Relaxed point defects in Ba3Te2O9 (P63/mmc)

Each is one defect in a periodic cell, named by the atoms that it adds and removes. Nearby atoms may have rearranged, and its site needn't be the most stable one. Unless it was free, the lattice is the bulk crystal's, which may come from another functional.

N in place of one O atom (Ba42NO125Te28, charge -1), loosely relaxed in r2SCAN:
196
Lattice="-2.9396 5.0916 14.3589 2.9396 15.2749 0 -11.7586 10.1832 0" pbc="T T T"
Ba -5.88 6.796 0.888
Ba 0.049 6.764 0.932
Ba -2.946 11.89 0.894
Ba -5.928 16.948 0.931
Ba 0.006 16.984 0.889
Ba -8.818 22.063 0.89
Ba -8.819 11.938 0.956
O -10.275 14.492 1.244
O -7.36 14.495 1.25
O -4.387 4.269 1.31
O -1.511 4.262 1.313
O -2.947 6.76 1.314
O -10.322 9.349 1.314
O -7.317 9.349 1.32
O -4.437 9.356 1.316
O -1.445 9.364 1.312
O 1.438 9.362 1.311
O -11.76 11.846 1.314
O -5.88 11.848 1.321
O -0.002 11.854 1.307
O -4.367 14.446 1.312
O 1.498 14.445 1.308
O -1.49 14.455 1.309
O -8.814 16.922 1.306
O -2.932 16.946 1.313
O -7.32 19.548 1.313
O -4.437 19.55 1.315
O -5.88 22.039 1.311
Te -2.946 5.097 2.148
Te -0.003 10.192 2.146
Te -2.932 15.283 2.147
Te -5.88 20.377 2.15
Te -8.821 25.458 2.148
Te -5.878 10.185 2.153
Te -8.821 15.251 2.176
O -2.957 3.647 3.589
O -4.207 5.825 3.589
O -1.692 5.823 3.59
Ba -8.818 8.49 3.592
Ba -2.938 8.49 3.59
O -5.871 8.729 3.594
O -0.01 8.745 3.587
O -10.504 10.897 3.589
O -7.134 10.899 3.595
O -4.62 10.911 3.594
O -1.263 10.924 3.586
Ba -11.719 13.607 3.59
Ba -5.919 13.609 3.591
Ba 0 13.583 3.588
N -8.82 13.809 3.59
O -2.923 13.833 3.589
O -4.187 16.009 3.588
O -1.673 16.012 3.589
O 1.679 16 3.589
O -10.117 16.094 3.585
O -7.521 16.093 3.6
Ba -8.821 18.626 3.59
Ba -2.944 18.676 3.59
O -5.873 18.93 3.591
O -10.508 21.104 3.587
O -7.135 21.105 3.591
O -4.621 21.108 3.591
O -8.827 24.002 3.589
Te -2.947 5.097 5.031
Te -5.876 10.185 5.034
Te -0.004 10.193 5.029
Te -8.818 15.25 5.006
Te -2.933 15.283 5.03
Te -5.88 20.376 5.032
Te -8.822 25.459 5.03
O -1.511 4.261 5.866
O -2.948 6.76 5.865
O -7.316 9.35 5.869
O -4.436 9.355 5.871
O -1.447 9.365 5.861
O -11.76 11.846 5.864
O -5.878 11.848 5.868
O -0.003 11.856 5.865
O -4.369 14.447 5.865
O -10.278 14.491 5.932
O -7.365 14.488 5.938
O -1.492 14.455 5.869
O -8.824 16.919 5.878
O -2.933 16.946 5.864
O -10.321 19.546 5.863
O -7.32 19.546 5.867
O -4.438 19.549 5.866
O -1.448 19.544 5.869
O -5.881 22.038 5.87
O -10.262 24.629 5.869
O -7.383 24.624 5.865
Ba -8.818 11.938 6.228
Ba -11.709 16.947 6.245
Ba -5.93 16.947 6.247
Ba -5.88 6.795 6.294
Ba -2.946 11.891 6.286
Ba 0.006 16.984 6.29
Ba -8.819 22.063 6.285
Ba -8.819 18.657 8.045
Ba -2.921 8.483 8.053
Ba -11.74 13.596 8.054
Ba -5.896 13.593 8.056
Ba 0 13.584 8.065
Ba -2.957 18.667 8.052
Ba -5.881 23.791 8.053
O -4.381 5.927 8.491
O -1.5 5.927 8.489
O -5.877 8.527 8.488
O -10.32 11.025 8.484
O -7.317 11.022 8.486
O -4.435 11.019 8.488
O -1.438 11.02 8.473
O -8.819 13.622 8.515
O -2.935 13.618 8.489
O -10.259 16.127 8.524
O -7.378 16.128 8.523
O -4.38 16.112 8.489
O -1.5 16.113 8.489
O -11.756 18.709 8.473
O -5.88 18.714 8.486
O -0.004 18.708 8.492
O -10.315 21.206 8.472
O -7.32 21.21 8.488
O -4.44 21.208 8.489
O -8.82 23.806 8.488
O -10.262 26.296 8.488
Te -2.94 5.096 9.326
Te -5.877 10.191 9.323
Te -8.818 15.287 9.348
Te -2.94 15.281 9.325
Te -11.755 20.372 9.308
Te -5.881 20.376 9.323
Te -8.819 25.47 9.323
O -1.255 9.466 10.75
O -11.756 21.826 10.742
O -2.941 6.55 10.769
O -7.136 9.464 10.765
O -4.623 9.463 10.768
O -5.878 11.64 10.768
Ba -8.818 11.891 10.771
Ba -2.939 11.885 10.764
O -13.442 14.557 10.772
O -10.074 14.558 10.793
O -7.559 14.558 10.79
O -4.193 14.554 10.77
O -1.68 14.556 10.767
O -8.816 16.735 10.799
O -2.937 16.732 10.769
Ba -11.757 16.981 10.774
Ba -5.879 16.98 10.773
Ba 0.001 16.981 10.768
O -7.135 19.649 10.768
O -4.622 19.649 10.767
O -1.257 19.648 10.771
O -10.499 19.65 10.75
O -5.88 21.826 10.769
Ba -8.818 22.073 10.764
Ba -2.941 22.072 10.766
O -10.076 24.743 10.766
O -7.563 24.743 10.767
O -8.821 26.919 10.766
Te -2.94 5.102 12.214
Te -5.88 10.187 12.211
Te -8.815 15.284 12.234
Te -2.934 15.279 12.212
Te -11.756 20.379 12.194
Te -5.88 20.374 12.211
Te -8.822 25.469 12.211
O -5.885 8.524 13.046
O -7.32 11.019 13.046
O -4.44 11.017 13.049
O -1.439 11.037 13.017
O -4.373 16.112 13.048
O -1.495 16.115 13.047
O -11.756 18.715 13.027
O -5.873 18.711 13.047
O -0.002 18.713 13.05
O -10.317 21.222 13.017
O -7.319 21.204 13.05
O -4.439 21.205 13.046
O -1.444 21.203 13.048
O -8.82 23.807 13.049
O -10.262 26.301 13.046
O -7.381 26.299 13.047
O -8.814 13.618 13.065
O -2.934 13.618 13.05
O -13.261 16.116 13.054
O -10.257 16.112 13.072
O -7.371 16.111 13.068
Ba -2.922 8.503 13.483
Ba -11.759 13.608 13.486
Ba -5.86 13.575 13.485
Ba -8.835 18.685 13.485
Ba -2.94 18.676 13.472
Ba -11.756 23.749 13.494
Ba -5.897 23.759 13.485

P in place of one O atom (Ba18O53PTe12, charge -1), loosely relaxed in r2SCAN:
84
Lattice="8.8189 5.0916 0 0 10.1832 0 0 0 14.3589" pbc="T T T"
O 7.66 8.68 0.598
Ba 5.975 6.607 0.672
Ba 2.968 1.964 0.822
Ba 8.578 11.257 0.98
P 8.771 7.718 1.138
O 7.391 14.417 1.158
O 4.484 4.25 1.34
O 5.8 11.852 1.276
O 3.595 6.997 1.39
O 1.195 8.214 1.446
O 3.806 9.762 1.357
O 0.998 3.639 1.693
Te 0.268 9.804 1.736
Te 5.528 10.139 2.039
Te 3.124 5.324 2.112
O 8.077 6.918 2.33
O 8.559 14.269 3.52
O 4.651 10.908 3.614
Ba 5.844 13.52 3.619
O 4.248 5.805 3.662
Ba 3.008 8.451 3.786
O 7.237 10.846 3.772
O 2.917 3.628 3.938
O 5.816 8.555 4.037
Ba 0.104 3.587 4.144
O 1.621 6.007 4.056
O 1.506 10.996 4.051
Te 0.182 10.238 5.135
Te 5.927 10.169 5.081
Te 2.965 5.134 5.157
O 7.343 4.499 5.705
O 5.917 11.895 5.873
O 4.466 4.336 5.985
O 3.191 6.787 6.031
O 8.755 6.778 6.002
O 1.33 9.071 5.962
O 4.375 9.603 5.999
Ba 3.064 1.817 6.195
O 1.598 4.375 6.219
O 7.282 9.42 6.153
Ba 5.88 6.858 6.304
Ba 8.808 11.817 6.293
Ba 5.877 3.422 8.003
Ba 2.972 8.513 8.046
Ba 0.014 3.393 8.148
O 1.451 10.939 8.404
O 8.677 13.603 8.418
O 2.895 3.428 8.541
O 7.378 5.984 8.49
O 5.788 8.525 8.506
O 4.489 11.144 8.495
O 4.413 5.9 8.579
O 1.534 6.045 8.566
O 7.374 10.979 8.552
Te 8.806 15.255 9.242
Te 2.929 5.099 9.335
Te 5.867 10.2 9.294
O 0.091 1.419 10.695
O 1.62 4.405 10.748
O 7.542 4.383 10.702
Ba 5.823 6.76 10.733
O 1.226 9.364 10.654
O 4.548 9.526 10.701
Ba 2.955 11.842 10.703
Ba 8.801 11.889 10.731
O 4.142 4.308 10.778
O 7.06 9.372 10.752
O 5.921 11.618 10.771
O 2.957 6.525 10.858
Te 0.024 10.091 12.121
Te 2.943 5.06 12.215
Te 5.776 10.166 12.176
Ba 8.787 8.431 12.604
O 7.447 5.928 12.919
O 2.828 3.376 12.985
O 4.434 5.759 13.047
O 5.611 8.506 12.984
O 1.497 10.798 12.995
O 7.279 10.887 13.011
O 4.427 11.118 13.006
O 8.74 13.536 12.965
O 1.54 5.852 13.157
Ba 5.962 13.487 13.434
Ba 2.849 8.383 13.607

P in place of one O atom (Ba18O53PTe12, charge +1), loosely relaxed in r2SCAN:
84
Lattice="8.8189 5.0916 0 0 10.1832 0 0 0 14.3589" pbc="T T T"
Ba 2.987 1.767 0.397
Ba 0.073 6.827 0.791
Ba 5.955 6.803 0.878
O 8.772 6.84 1.041
O 1.512 9.269 1.038
O 4.449 4.233 1.263
O 2.867 6.778 1.346
O 4.479 9.377 1.304
O 5.902 11.87 1.313
O 7.47 14.453 1.278
O 7.403 9.375 1.392
O 1.672 4.165 1.492
Te 0.171 10.271 1.93
Te 5.92 10.203 2.111
Te 3.103 5.144 2.168
P 3.03 11.916 3.331
O 4.392 5.767 3.439
Ba 6.08 3.529 3.522
O 5.739 8.891 3.625
O 6.979 11.013 3.63
O 1.893 5.532 3.729
Ba 2.825 8.484 3.654
Ba 8.804 8.456 3.711
O 4.409 11.053 3.662
O 3.282 3.126 3.998
O 7.534 5.968 3.977
O 0.007 8.666 4.1
O 1.919 11.216 4.148
Te 5.809 10.279 5.12
Te 8.633 5.084 5.287
Te 2.892 5.164 5.398
O 2.722 6.95 5.898
O 4.374 9.41 5.913
O 7.255 9.424 5.889
O 5.783 11.954 5.919
O 1.307 4.397 6.008
O 7.129 4.356 6.133
O 8.787 6.791 6.086
O 1.306 9.488 6.186
Ba 5.944 6.942 6.295
Ba 8.734 11.986 6.337
Ba 2.828 11.801 6.561
Ba 2.895 8.502 8.148
Ba 8.797 8.545 8.164
O 4.366 5.951 8.343
Ba 5.943 13.586 8.328
O 3.003 3.511 8.404
O 1.514 5.994 8.481
O 5.9 8.543 8.488
O 7.313 11.045 8.487
O 8.787 13.646 8.534
O 1.428 0.916 8.62
O 7.353 5.979 8.552
O 4.436 11.022 8.55
Te 2.963 5.153 9.273
Te 5.897 10.193 9.33
Te 8.791 5.13 9.354
O 1.732 4.418 10.7
O 4.248 4.449 10.673
O 2.985 6.614 10.72
Ba 2.954 1.715 10.753
O 7.527 4.368 10.768
O 8.775 6.558 10.814
Ba 0.025 6.818 10.756
Ba 5.908 6.824 10.767
O 4.687 9.446 10.778
O 1.229 9.464 10.763
O 7.203 9.472 10.752
O 5.931 11.645 10.762
Te 2.987 5.164 12.138
Te 8.793 5.083 12.202
Te 5.962 10.186 12.188
O 3.002 3.49 12.911
O 1.539 5.936 13.007
O 7.343 5.881 13.042
O 4.406 5.971 13.019
O 1.438 11.009 12.964
O 4.509 11.006 12.976
O 7.377 11.026 13.047
O 8.797 13.593 13.006
O 5.979 8.541 13.055
Ba 0.013 3.428 13.384
Ba 3.011 8.489 13.391
Ba 5.951 13.618 13.443

P in place of one O atom (Ba18O53PTe12, charge +3), loosely relaxed in r2SCAN:
84
Lattice="8.8189 5.0916 0 0 10.1832 0 0 0 14.3589" pbc="T T T"
Ba 2.984 1.768 0.428
Ba 0.053 6.803 0.776
Ba 5.937 6.817 0.841
O 4.396 4.183 1.245
O 0.093 1.717 1.334
O 2.858 6.832 1.284
O 4.494 9.323 1.312
O 5.828 11.871 1.345
O 1.547 9.425 1.376
O 7.417 9.413 1.398
O 7.44 14.447 1.356
O 1.624 4.249 1.461
Te 0.061 0.042 2.106
Te 3.093 5.198 2.097
Te 5.907 10.194 2.109
P 2.971 1.733 3.332
O 4.434 5.798 3.32
Ba 5.931 3.488 3.528
O 7.811 5.962 3.589
Ba 2.964 8.425 3.633
O 0.167 8.921 3.65
O 5.768 8.904 3.64
O 6.911 11.057 3.641
Ba 0.013 3.511 3.686
O 1.953 5.541 3.717
O 4.26 10.983 3.728
O 1.651 11.112 3.819
O 3.111 2.961 4.261
Te 5.804 10.278 5.148
Te 8.78 5.164 5.162
Te 2.872 5.177 5.44
O 7.244 4.367 5.821
O 8.75 6.841 5.942
O 2.705 6.964 5.921
O 7.273 9.456 5.899
O 5.745 11.965 5.922
O 1.269 4.462 6.023
O 1.353 9.417 6.02
O 4.404 9.375 5.959
Ba 5.934 6.956 6.407
Ba 8.718 11.974 6.421
Ba 2.883 11.75 6.6
Ba 0.006 3.468 8.209
Ba 2.907 8.477 8.228
O 4.352 5.956 8.339
O 3.009 3.503 8.376
Ba 5.923 13.575 8.363
O 7.329 5.906 8.528
O 1.507 5.975 8.494
O 5.931 8.535 8.519
O 7.306 11.054 8.506
O 8.792 13.647 8.52
O 1.384 0.904 8.57
O 4.435 10.996 8.567
Te 2.966 5.134 9.274
Te 8.783 5.117 9.368
Te 5.903 10.188 9.358
O 1.743 4.385 10.691
O 4.262 4.437 10.66
O 2.981 6.596 10.721
O 8.76 6.547 10.807
Ba 0.032 6.804 10.779
Ba 5.911 6.824 10.789
O 4.694 9.428 10.799
O 1.239 9.474 10.769
O 7.21 9.484 10.78
O 5.914 11.645 10.78
Ba 2.95 11.883 10.755
O 7.537 14.526 10.816
Te 2.985 5.149 12.136
Te 8.807 5.085 12.222
Te 5.958 10.18 12.212
O 3.023 3.472 12.908
O 1.431 0.848 12.996
O 1.525 5.9 13.001
O 4.398 5.968 13.019
O 4.492 10.976 13.004
O 7.388 5.892 13.106
O 0.056 8.529 13.08
O 5.999 8.536 13.08
O 7.358 11.047 13.073
Ba 0.024 3.418 13.43
Ba 2.992 8.503 13.41
Ba 5.935 13.606 13.392

P in place of one O atom (Ba18O53PTe12, atomic moments summing to 0.6 μB), loosely relaxed in r2SCAN:
84
Lattice="8.8189 5.0916 0 0 10.1832 0 0 0 14.3589" pbc="T T T"
Ba 5.698 6.704 0.716
O 7.896 8.878 0.651
Ba 8.68 11.602 0.793
Ba 3.19 11.86 0.821
O 3.196 6.761 1.218
O 7.348 14.357 1.178
O 4.394 4.143 1.306
P 8.585 7.685 1.293
O 4.261 9.409 1.304
O 5.905 11.819 1.252
O 1.34 8.574 1.364
O 1.16 2.947 1.728
Te 0.155 9.931 1.783
Te 2.959 5.11 2.085
Te 5.826 10.118 2.112
O 7.718 7.071 2.408
O 4.169 5.778 3.514
O 4.71 10.896 3.534
O 8.54 14.219 3.513
Ba 5.823 13.527 3.615
Ba 3.041 8.436 3.693
O 1.403 0.835 3.932
O 7.278 10.941 3.928
O 2.897 3.611 3.961
O 1.608 5.988 4.007
O 5.867 8.614 4.049
Ba 0.098 3.643 4.171
Te 2.973 5.161 5.135
Te 0.171 10.246 5.116
Te 5.916 10.212 5.14
O 7.34 4.526 5.705
O 4.488 4.392 5.944
O 1.364 9.121 5.928
O 5.826 11.934 5.916
O 3.207 6.833 5.956
O 8.796 6.791 5.996
O 4.338 9.618 5.974
Ba 3.034 1.836 6.217
O 1.605 4.42 6.21
O 7.269 9.442 6.201
Ba 5.891 6.874 6.319
Ba 8.81 11.858 6.281
Ba 5.872 3.441 8.006
Ba 2.97 8.525 8.031
Ba 0.015 3.421 8.163
O 2.924 3.432 8.517
O 7.391 5.991 8.532
O 5.797 8.534 8.499
O 1.457 10.965 8.481
O 7.351 11.034 8.541
O 4.463 11.126 8.506
O 8.719 13.629 8.463
O 4.408 5.921 8.56
O 1.528 6.039 8.554
Te 2.933 5.103 9.315
Te 8.812 5.09 9.306
Te 5.869 10.21 9.282
O 1.631 4.369 10.727
Ba 5.818 6.758 10.728
O 7.1 9.397 10.725
O 4.583 9.49 10.715
Ba 2.971 11.841 10.707
Ba 8.8 11.907 10.717
O 0.065 1.427 10.775
O 4.145 4.303 10.768
O 7.54 4.387 10.76
O 2.938 6.506 10.844
O 1.23 9.403 10.764
O 5.905 11.616 10.776
Te 2.937 5.032 12.203
Te 5.814 10.155 12.163
Te 8.808 15.195 12.203
Ba 8.801 8.455 12.603
O 2.839 3.363 13.012
O 4.415 5.779 13.016
O 7.407 5.918 13.023
O 5.744 8.487 12.971
O 7.297 10.914 12.989
O 4.418 11.034 12.994
O 8.737 13.527 13.018
O 1.5 5.827 13.09
O 1.416 10.847 13.142
Ba 5.897 13.524 13.411
Ba 2.886 8.394 13.476

P in place of one O atom (Ba18O53PTe12, charge +2, atomic moments summing to 0.9 μB), loosely relaxed in r2SCAN:
84
Lattice="8.8189 5.0916 0 0 10.1832 0 0 0 14.3589" pbc="T T T"
Ba 2.977 1.763 0.414
Ba 0.067 6.804 0.793
Ba 5.929 6.808 0.86
O 8.795 6.84 1.189
O 1.515 9.279 1.211
O 4.434 4.209 1.273
O 2.892 6.783 1.331
O 4.483 9.355 1.313
O 5.875 11.871 1.328
O 7.444 14.444 1.327
O 7.403 9.393 1.393
O 1.654 4.193 1.487
Te 0.102 0.063 2.019
Te 5.912 10.202 2.115
Te 3.099 5.151 2.16
P 3.005 11.903 3.316
O 4.4 5.752 3.434
Ba 6.015 3.494 3.533
Ba 2.897 8.46 3.636
O 5.754 8.899 3.637
O 6.962 11.026 3.639
Ba 0.005 3.44 3.691
O 1.914 5.55 3.733
O 7.715 5.961 3.735
O 4.368 11.044 3.701
O 0.1 8.794 3.869
O 3.206 3.082 4.055
O 1.83 11.168 4.051
Te 5.808 10.284 5.137
Te 8.712 5.121 5.208
Te 2.894 5.17 5.423
O 2.731 6.958 5.916
O 4.381 9.41 5.936
O 7.261 9.438 5.9
O 5.78 11.967 5.922
O 1.295 4.422 6.018
O 7.175 4.378 5.957
O 8.754 6.812 6.002
O 1.309 9.445 6.125
Ba 5.929 6.95 6.351
Ba 8.742 11.98 6.371
Ba 2.84 11.792 6.568
Ba 2.903 8.499 8.191
Ba 8.808 8.553 8.188
O 4.364 5.95 8.345
Ba 5.935 13.587 8.306
O 2.999 3.506 8.396
O 1.513 5.99 8.486
O 7.35 5.957 8.536
O 5.903 8.545 8.496
O 4.44 11.027 8.55
O 7.315 11.049 8.491
O 8.774 13.65 8.525
O 1.414 0.905 8.592
Te 2.964 5.144 9.275
Te 5.898 10.198 9.336
Te 8.789 5.127 9.358
Ba 2.955 1.711 10.747
O 1.732 4.406 10.695
O 4.249 4.44 10.671
O 2.984 6.607 10.72
O 7.527 4.365 10.79
O 8.777 6.554 10.813
Ba 0.026 6.811 10.764
Ba 5.905 6.825 10.773
O 4.684 9.447 10.779
O 1.229 9.464 10.765
O 7.199 9.474 10.758
O 5.928 11.647 10.769
Te 2.982 5.157 12.137
Te 8.796 5.082 12.21
Te 5.957 10.182 12.194
O 3.001 3.482 12.913
O 1.532 5.927 13.005
O 4.402 5.966 13.017
O 0.004 8.514 13.045
O 1.435 11.004 12.986
O 4.502 10.997 12.987
O 7.369 5.895 13.076
O 5.973 8.536 13.059
O 7.37 11.025 13.055
Ba 0.002 3.42 13.418
Ba 2.994 8.491 13.418
Ba 5.945 13.608 13.423

Na in place of one Ba atom (Ba17NaO54Te12, charge +1), loosely relaxed in r2SCAN:
84
Lattice="8.8189 5.0916 0 0 10.1832 0 0 0 14.3589" pbc="T T T"
Ba 8.78 11.923 0.845
Ba 2.926 1.75 0.857
Ba 5.824 6.848 0.865
O 1.437 4.349 1.281
O 4.34 4.317 1.275
O 2.885 6.817 1.327
O 4.391 9.401 1.272
O 7.295 9.419 1.276
O 5.83 11.893 1.31
O 7.319 4.404 1.411
O 8.744 6.846 1.501
O 1.42 9.539 1.454
Te 2.902 5.132 2.124
Te 5.837 10.212 2.118
Te 8.753 5.173 2.288
O 2.893 3.636 3.513
O 5.848 8.726 3.52
Ba 5.801 3.36 3.598
O 1.648 5.816 3.606
O 4.16 5.811 3.58
Ba 2.921 8.48 3.602
Ba 8.781 8.591 3.555
O 4.583 10.894 3.58
O 7.093 10.917 3.572
O 8.783 13.828 3.616
O 7.499 5.814 3.893
O 1.139 0.809 3.957
Te 2.903 5.03 5.014
Te 5.854 10.153 5.009
Te 8.753 15.069 5.171
O 1.475 4.159 5.843
O 4.348 4.188 5.824
O 4.426 9.277 5.829
O 7.288 9.272 5.805
O 2.937 6.678 5.875
O 1.393 9.165 5.942
O 5.841 11.786 5.881
O 7.331 14.211 5.958
Ba 5.751 6.796 6.182
Ba 0.03 6.626 6.36
Ba 2.96 11.886 6.389
O 8.653 6.449 6.595
Na 8.624 8.789 7.721
O 7.931 6.103 7.848
Ba 3.065 8.368 8.076
Ba 5.902 13.461 8.14
O 0.088 8.477 8.449
O 3.094 3.372 8.533
O 4.519 5.816 8.508
O 1.627 5.913 8.453
O 5.882 8.447 8.509
O 1.804 10.746 8.524
O 7.438 10.88 8.49
O 4.58 11.012 8.462
Te 3.01 5.044 9.322
Te 0.244 10.127 9.263
Te 5.96 10.117 9.32
O 7.535 4.54 10.437
O 0.143 1.445 10.596
O 3.014 6.549 10.727
Ba 0.035 6.718 10.723
O 5.968 11.628 10.737
O 1.736 4.39 10.779
O 4.248 4.365 10.845
Ba 5.856 6.843 10.788
O 1.245 9.37 10.821
O 7.141 9.412 10.833
O 4.635 9.493 10.767
Ba 3.014 11.921 10.761
Te 8.799 5.154 12.132
Te 2.951 5.131 12.21
Te 5.887 10.22 12.209
O 7.377 6.052 12.908
O 1.395 0.852 13.029
O 1.512 6.017 13.007
O 4.459 11.106 13.019
O 8.604 13.691 12.962
O 2.899 3.49 13.09
O 4.37 5.988 13.066
O 5.801 8.572 13.075
O 7.336 11.021 13.061
Ba 2.947 8.53 13.45
Ba 8.813 8.561 13.448
Ba 5.823 3.427 13.481

Na in place of one Ba atom (Ba17NaO54Te12, charge +3), loosely relaxed in r2SCAN:
84
Lattice="8.8189 5.0916 0 0 10.1832 0 0 0 14.3589" pbc="T T T"
Ba 0.029 6.788 0.826
Ba 5.889 6.767 0.827
Ba 2.945 11.879 0.856
O 0.057 1.675 1.204
O 1.498 4.237 1.208
O 4.383 4.239 1.344
O 7.364 4.296 1.324
O 2.927 6.753 1.33
O 1.449 9.337 1.347
O 4.492 9.308 1.367
O 7.395 9.285 1.385
O 5.991 11.821 1.381
Te 0.004 0.059 2.081
Te 2.892 5.059 2.083
Te 5.956 10.135 2.127
Na 0.146 3.308 2.857
O 7.591 5.953 3.543
O 1.261 0.812 3.572
Ba 5.873 3.477 3.557
O 2.852 3.601 3.568
O 1.589 5.741 3.557
O 4.125 5.799 3.627
Ba 2.866 8.454 3.557
O 4.509 10.994 3.577
O 8.785 13.896 3.627
O 5.83 8.775 3.732
O 7.1 10.903 3.754
Te 0.002 0.105 4.91
Te 2.853 5.038 4.918
Te 5.642 10.329 4.925
O 0.176 3.299 5.217
O 4.173 4.182 5.894
O 7.37 4.57 5.878
O 2.687 6.612 5.884
O 1.394 9.566 5.897
O 1.206 4.076 5.968
O 8.799 7.131 5.954
O 4.467 9.355 5.957
O 5.893 11.835 5.958
Ba 5.735 6.733 6.37
Ba 8.805 12.028 6.367
Ba 2.908 1.712 6.47
Ba 5.846 3.415 8.278
Ba 2.905 8.503 8.289
O 5.878 8.54 8.426
O 7.317 10.963 8.413
O 1.41 0.839 8.501
O 2.893 3.447 8.505
O 1.476 5.935 8.501
O 4.358 5.927 8.478
O 7.37 5.961 8.501
O 4.427 11.036 8.505
O 8.77 13.626 8.476
Ba 0.004 3.391 8.615
Te 2.921 5.112 9.337
Te 8.791 5.095 9.335
Te 5.875 10.184 9.304
O 4.185 4.368 10.746
O 1.24 9.446 10.741
O 7.147 9.437 10.733
O 4.63 9.454 10.744
O 5.914 11.629 10.735
O 0.004 1.465 10.78
O 1.66 4.374 10.781
O 7.544 4.376 10.762
O 2.943 6.553 10.76
Ba 5.862 6.781 10.802
Ba 2.953 11.872 10.816
Ba 8.817 11.898 10.801
Te 2.943 5.091 12.217
Te 0.003 10.18 12.216
Te 5.895 10.174 12.194
O 2.952 3.425 13.039
O 1.52 5.948 13.045
O 4.391 5.906 13.047
O 7.386 5.92 13.047
O 5.88 8.521 13.041
O 1.468 10.974 13.036
O 4.475 11.021 13.046
O 7.338 10.985 13.039
O 8.81 13.609 13.045
Ba 0.017 3.384 13.389
Ba 2.948 8.481 13.446
Ba 5.888 13.574 13.447

Na in place of one Ba atom (Ba17NaO54Te12, charge +2, atomic moments summing to 0.9 μB), loosely relaxed in r2SCAN:
84
Lattice="8.8189 5.0916 0 0 10.1832 0 0 0 14.3589" pbc="T T T"
Ba 2.979 1.746 0.861
Ba 0.042 6.763 0.874
Ba 5.849 6.795 0.851
O 4.384 4.243 1.323
O 1.502 4.271 1.255
O 7.384 4.327 1.33
O 2.943 6.75 1.341
O 4.466 9.342 1.302
O 7.369 9.327 1.281
O 5.948 11.837 1.342
O 0.021 1.763 1.372
O 1.48 9.439 1.383
Te 0.002 0.09 2.106
Te 2.921 5.063 2.145
Te 5.936 10.142 2.099
Na 0.077 3.557 3.011
Ba 5.813 3.367 3.556
O 2.908 3.587 3.567
O 1.654 5.756 3.595
O 4.168 5.762 3.617
Ba 2.985 8.397 3.567
O 0.008 8.579 3.583
O 5.867 8.695 3.584
O 7.172 10.816 3.63
O 4.624 10.906 3.586
O 7.573 5.736 3.677
O 1.227 10.881 3.748
Te 5.834 10.16 4.926
Te 8.815 15.004 4.914
Te 2.871 4.997 5.016
O 8.172 8.285 5.312
O 1.474 4.162 5.947
O 4.332 4.17 5.86
O 7.376 4.331 5.944
O 2.883 6.662 5.885
O 4.511 9.276 5.874
O 6.005 11.717 5.909
O 7.341 9.111 6.021
O 1.414 9.373 5.951
Ba 5.702 6.674 6.332
Ba 3.005 11.891 6.339
Ba 0.058 6.656 6.374
Ba 2.944 8.464 8.18
Ba 5.894 13.529 8.185
O 1.417 0.841 8.401
O 7.417 5.95 8.416
Ba 0.037 3.398 8.464
O 2.954 3.41 8.53
O 1.521 5.913 8.527
O 4.402 5.889 8.505
O 5.841 8.494 8.497
O 7.338 10.937 8.464
O 4.448 11.011 8.484
O 8.811 13.593 8.47
Te 0.006 10.176 9.281
Te 5.876 10.16 9.322
Te 2.964 5.077 9.356
O 0.025 1.465 10.716
O 7.572 4.389 10.73
O 1.27 9.471 10.715
O 5.917 11.626 10.735
O 1.69 4.362 10.788
O 4.212 4.357 10.793
O 2.966 6.536 10.774
Ba 0.016 6.8 10.79
Ba 5.884 6.783 10.786
O 7.149 9.432 10.755
O 4.628 9.468 10.776
Ba 2.97 11.875 10.792
Te 0.02 0.017 12.179
Te 2.957 5.097 12.237
Te 5.903 10.187 12.208
O 7.411 5.944 13.027
O 1.521 5.952 13.047
O 0.02 8.546 13.031
O 5.882 8.531 13.048
O 1.459 11.015 13.029
O 4.482 11.049 13.043
O 7.349 11.014 13.032
O 2.957 3.432 13.059
O 4.4 5.927 13.062
Ba 0.021 3.404 13.43
Ba 2.957 8.499 13.448
Ba 5.904 13.584 13.446
